Relaxed structures from a DFT study of interstitial H in amorphous In-Ga oxide (In:Ga = 1:1)

They can include metastable forms and reference structures, such as a clean host or a free molecule. Learned potentials proposed many of the starting structures, and made any amorphous part.

A periodic cell (Ga36HIn36O108, charge -1), relaxed in r2SCAN:
181
Lattice="13.2311 0 0 0 13.2311 0 0 0 13.2311" pbc="T T T"
Ga 0.847 3.367 0.001
In 3.024 0.696 0.058
O 6.658 3.998 0.128
O 3.125 11.746 0.108
In 11.284 1.085 0.33
O 7.061 6.785 0.274
In 4.833 10.681 0.559
O 9.208 4.739 0.707
In 10.541 6.455 0.685
O 4.306 8.611 0.812
O 12.876 2.388 0.937
O 1.808 4.632 0.912
O 12.409 5.6 0.898
O 4.612 5.799 1.213
Ga 0.291 9.122 1.167
O 9.368 11.803 1.161
O 1.795 7.612 1.253
Ga 7.53 5.169 1.402
O 6.324 11.706 1.492
In 5.958 2.513 1.554
O 11.901 10.109 1.625
O 12.257 13.033 1.591
O 2 0.727 1.872
O 9.769 1.305 1.915
Ga 3.378 4.649 1.919
In 7.918 10.408 1.948
H 9.87 4.236 2.007
In 5.656 7.486 1.966
O 4.019 2.955 2.222
In 0.674 5.995 2.32
Ga 3 8.819 2.287
O 1.553 9.977 2.257
O 4.234 0.082 2.55
Ga 9.385 12.866 2.641
In 0.141 1.181 2.747
O 7.102 3.881 2.748
O 4.032 10.428 2.698
In 2.454 11.906 2.662
O 7.18 6.377 2.841
O 12.888 7.948 2.753
Ga 11.11 8.797 2.775
O 9.339 9.204 2.815
Ga 12.131 11.575 2.761
O 10.244 4.067 2.937
Ga 5.974 12.771 2.957
O 6.693 1.266 3.126
O 10.329 6.875 3.115
O 6.658 9.029 3.186
Ga 3.271 1.573 3.253
Ga 10.303 2.303 3.36
O 2.456 5.331 3.356
O 4.037 7.835 3.577
O 7.923 12.108 3.554
O 0.466 12.18 3.593
O 10.688 12.248 3.817
O 1.606 2.215 3.974
O 12.816 5.311 4.008
Ga 10.997 5.423 4.028
In 8.45 7.717 3.985
O 11.884 1.791 4.147
Ga 6.662 5.005 4.189
O 11.834 9.839 4.22
In 5.125 9.834 4.409
Ga 0.074 8.583 4.489
O 4.855 5.02 4.64
Ga 3.406 6.326 4.595
O 9.239 1.563 4.686
O 5.506 11.991 4.651
Ga 7.403 1.841 4.787
O 2.662 12.327 4.819
O 1.509 7.184 4.91
O 4.199 1.562 4.957
O 7.76 6.116 5.252
O 1.191 9.764 5.31
Ga 1.042 11.596 5.415
In 10.939 0.328 5.493
O 6.902 3.495 5.52
Ga 0.185 5.988 5.647
In 7.476 11.989 5.627
Ga 4.176 13.006 5.56
Ga 1.385 2.76 5.679
O 10.546 4.817 5.692
O 9.274 8.752 5.695
O 12.264 7.59 5.756
In 10.777 10.288 5.905
In 4.698 3.376 5.991
O 3.969 9.663 6.113
O 12.587 12.272 6.057
O 6.93 0.69 6.167
O 6.766 10.097 6.189
O 0.148 4.02 6.338
O 3.558 6.666 6.435
O 9.51 11.979 6.467
In 8.591 4.779 6.56
In 2.329 8.432 6.557
O 2.707 3.589 6.683
O 1.423 1.333 6.926
In 11.465 3.373 7.018
Ga 8.035 8.918 7.002
O 11.758 1.302 7.2
Ga 0.067 0.157 7.414
O 9.434 3.039 7.367
O 0.521 6.435 7.447
O 1.464 11.607 7.401
O 4.481 12.74 7.356
Ga 12.561 7.967 7.606
O 11.88 9.846 7.602
In 5.215 9.409 7.695
O 6.704 7.992 7.834
O 4.641 2.397 7.896
Ga 2.792 2.067 8.121
In 6.056 0.817 8.158
Ga 3.925 6.274 8.214
O 0.983 8.925 8.154
O 8.696 5.89 8.275
O 8.867 9.841 8.345
Ga 9.023 11.729 8.322
In 0.869 4.64 8.393
O 5.538 5.393 8.481
Ga 0.143 10.704 8.598
O 7.323 12.316 8.556
O 3.664 8.108 8.656
In 3.095 11.989 8.739
O 7.097 2.593 8.898
O 12.027 4.285 8.905
O 11.364 7.548 8.929
O 13.034 12.549 9.043
Ga 8.924 2.625 9.052
O 2.664 5.382 9.188
O 2.582 0.656 9.386
O 1.692 2.949 9.431
O 4.963 10.519 9.414
O 10.403 11.585 9.441
Ga 5.958 3.917 9.495
In 7.193 6.775 9.47
In 10.537 9.4 9.605
O 9.58 1.036 9.715
In 10.261 5.956 9.652
In 1.948 8.604 9.987
In 11.436 0.001 10.136
O 2.009 10.832 10.129
O 5.466 0.358 10.244
O 9.572 3.898 10.233
O 12.683 9.771 10.176
O 8.968 7.604 10.494
In 6.469 11.797 10.485
Ga 1.316 1.323 10.653
O 12.679 1.606 10.742
O 4.82 3.184 10.753
O 7.043 4.955 10.763
In 11.67 3.478 10.931
In 2.822 4.096 10.896
O 5.874 7.603 10.895
Ga 4.96 9.181 10.869
O 1.365 7.123 11.296
Ga 8.995 0.742 11.49
Ga 5.707 1.695 11.489
O 11.146 5.558 11.525
O 3.29 8.967 11.567
O 8.159 12.285 11.573
O 0.377 4.272 11.664
O 7.551 1.888 11.767
O 10.475 9.948 11.784
O 3.75 5.623 11.881
O 5.682 10.515 11.911
Ga 1.866 11.362 11.949
O 1.536 13.171 11.892
Ga 12.307 9.713 11.984
In 8.515 3.758 12.123
O 10.563 12.933 12.097
O 2.179 2.42 12.174
In 12.991 6.27 12.182
O 10.215 2.353 12.257
In 5.732 5.705 12.279
In 8.736 7.981 12.558
Ga 9.35 11.244 12.607
In 2.944 7.279 12.778
O 0.58 10.386 12.809
O 12.468 8.178 13.037
O 5.022 1.369 13.169
O 8.126 9.825 13.15

A periodic cell (Ga36HIn36O108, charge -1), relaxed in HSE06:
181
Lattice="13.2311 0 0 0 13.2311 0 0 0 13.2311" pbc="T T T"
Ga 0.867 3.396 0.007
In 3.033 0.704 0.054
O 6.694 3.946 0.119
O 3.161 11.757 0.08
In 11.273 1.166 0.307
O 7.027 6.749 0.282
In 4.826 10.65 0.549
O 9.195 4.751 0.748
In 10.537 6.444 0.741
O 4.31 8.574 0.813
O 12.913 2.408 0.944
O 12.422 5.654 0.898
O 1.807 4.625 0.973
O 9.332 11.784 1.127
O 1.801 7.599 1.246
Ga 0.28 9.144 1.172
O 4.699 5.701 1.293
Ga 7.502 5.151 1.409
O 6.313 11.652 1.502
O 12.253 13.082 1.532
In 5.947 2.511 1.567
O 11.901 10.128 1.65
O 2.018 0.711 1.866
O 9.746 1.306 1.886
H 9.849 4.245 2.036
Ga 3.381 4.636 1.958
In 5.639 7.449 1.988
In 7.914 10.379 1.958
O 4.018 2.934 2.247
O 1.577 9.982 2.207
In 0.681 6.007 2.332
Ga 2.997 8.801 2.272
O 4.232 0.056 2.564
Ga 9.37 12.863 2.594
In 0.157 1.204 2.704
O 4.026 10.408 2.687
Ga 12.135 11.638 2.698
In 2.462 11.896 2.657
O 7.077 3.873 2.752
O 12.889 7.975 2.763
Ga 11.109 8.824 2.8
O 9.33 9.192 2.842
O 7.184 6.366 2.852
Ga 5.973 12.751 2.944
O 10.243 4.055 2.95
O 6.692 1.245 3.115
O 10.333 6.865 3.125
O 6.647 9.004 3.189
Ga 3.273 1.548 3.261
Ga 10.295 2.284 3.337
O 2.458 5.345 3.382
O 7.926 12.095 3.533
O 4.024 7.824 3.576
O 0.471 12.178 3.55
O 10.691 12.268 3.75
O 1.611 2.189 3.982
O 12.816 5.34 4.014
Ga 11.001 5.411 4.032
In 8.45 7.687 3.983
O 11.882 1.766 4.089
Ga 6.657 4.981 4.2
O 11.798 9.817 4.268
In 5.117 9.82 4.386
Ga 0.047 8.579 4.518
Ga 3.413 6.321 4.617
O 5.51 11.963 4.641
O 9.242 1.548 4.669
O 4.859 5.018 4.677
Ga 7.407 1.818 4.781
O 2.661 12.316 4.81
O 1.485 7.188 4.943
O 4.202 1.534 4.961
O 7.768 6.083 5.247
O 1.189 9.771 5.282
In 10.956 0.306 5.434
Ga 1.034 11.601 5.389
O 6.891 3.462 5.51
In 7.479 11.967 5.598
Ga 4.182 12.979 5.554
Ga 1.394 2.759 5.678
O 10.569 4.829 5.708
Ga 0.171 5.989 5.671
O 9.23 8.696 5.717
O 12.253 7.594 5.795
In 10.719 10.2 5.931
In 4.711 3.342 5.98
O 12.626 12.319 6.03
O 3.986 9.63 6.091
O 6.938 0.657 6.155
O 6.774 10.101 6.216
O 0.161 4.018 6.335
O 3.531 6.676 6.448
O 9.512 11.94 6.426
In 2.318 8.452 6.54
In 8.624 4.816 6.576
O 2.73 3.567 6.676
O 1.415 1.348 6.939
In 11.468 3.382 7.03
Ga 8.019 8.915 7.039
O 11.726 1.316 7.136
Ga 0.032 0.206 7.392
O 9.434 3.089 7.394
O 1.474 11.571 7.389
O 4.482 12.719 7.355
O 0.465 6.406 7.482
Ga 12.552 7.952 7.642
O 11.883 9.864 7.599
In 5.199 9.401 7.687
O 4.656 2.372 7.879
O 6.693 8.013 7.886
Ga 2.804 2.078 8.116
O 0.977 8.914 8.139
In 6.069 0.808 8.151
Ga 3.903 6.28 8.222
O 8.669 5.92 8.288
O 8.917 9.854 8.329
Ga 9.022 11.743 8.286
In 0.871 4.627 8.406
O 5.505 5.383 8.496
Ga 0.148 10.73 8.554
O 7.331 12.324 8.559
O 3.648 8.116 8.65
In 3.057 12.021 8.71
O 7.092 2.584 8.922
O 12.068 4.225 8.901
O 11.311 7.603 8.95
O 13.021 12.577 9.004
Ga 8.917 2.684 9.076
O 2.651 5.393 9.209
O 2.596 0.672 9.379
O 1.731 2.961 9.438
O 4.989 10.476 9.417
O 10.412 11.668 9.397
Ga 5.949 3.908 9.504
In 7.134 6.745 9.494
In 10.608 9.51 9.572
O 9.578 1.086 9.717
In 10.184 6.034 9.708
In 1.954 8.645 9.969
In 11.447 0.069 10.128
O 2.05 10.857 10.124
O 12.723 9.819 10.156
O 5.519 0.361 10.256
O 9.551 3.952 10.254
In 6.423 11.754 10.451
O 8.856 7.537 10.562
Ga 1.338 1.346 10.654
O 12.711 1.633 10.716
O 4.82 3.17 10.765
O 7.004 4.932 10.774
In 11.712 3.543 10.932
In 2.825 4.109 10.91
O 5.795 7.545 10.902
Ga 4.96 9.155 10.875
O 1.349 7.179 11.279
Ga 8.903 0.6 11.389
Ga 5.733 1.696 11.505
O 11.195 5.619 11.476
O 8.154 12.147 11.496
O 3.282 8.99 11.563
O 0.418 4.325 11.683
O 10.52 10.014 11.733
O 7.602 1.833 11.806
O 5.694 10.48 11.916
Ga 1.89 11.383 11.941
O 1.581 13.192 11.879
O 3.718 5.595 11.983
Ga 12.341 9.749 11.965
O 10.501 13.048 12.07
O 2.187 2.439 12.182
In 8.58 3.713 12.166
In 12.992 6.319 12.186
O 10.394 2.578 12.315
In 5.716 5.648 12.297
In 8.695 7.889 12.603
Ga 9.316 11.167 12.606
In 2.915 7.312 12.744
O 0.582 10.444 12.802
O 12.495 8.232 13.027
O 5.027 1.373 13.174
O 8.153 9.751 13.18
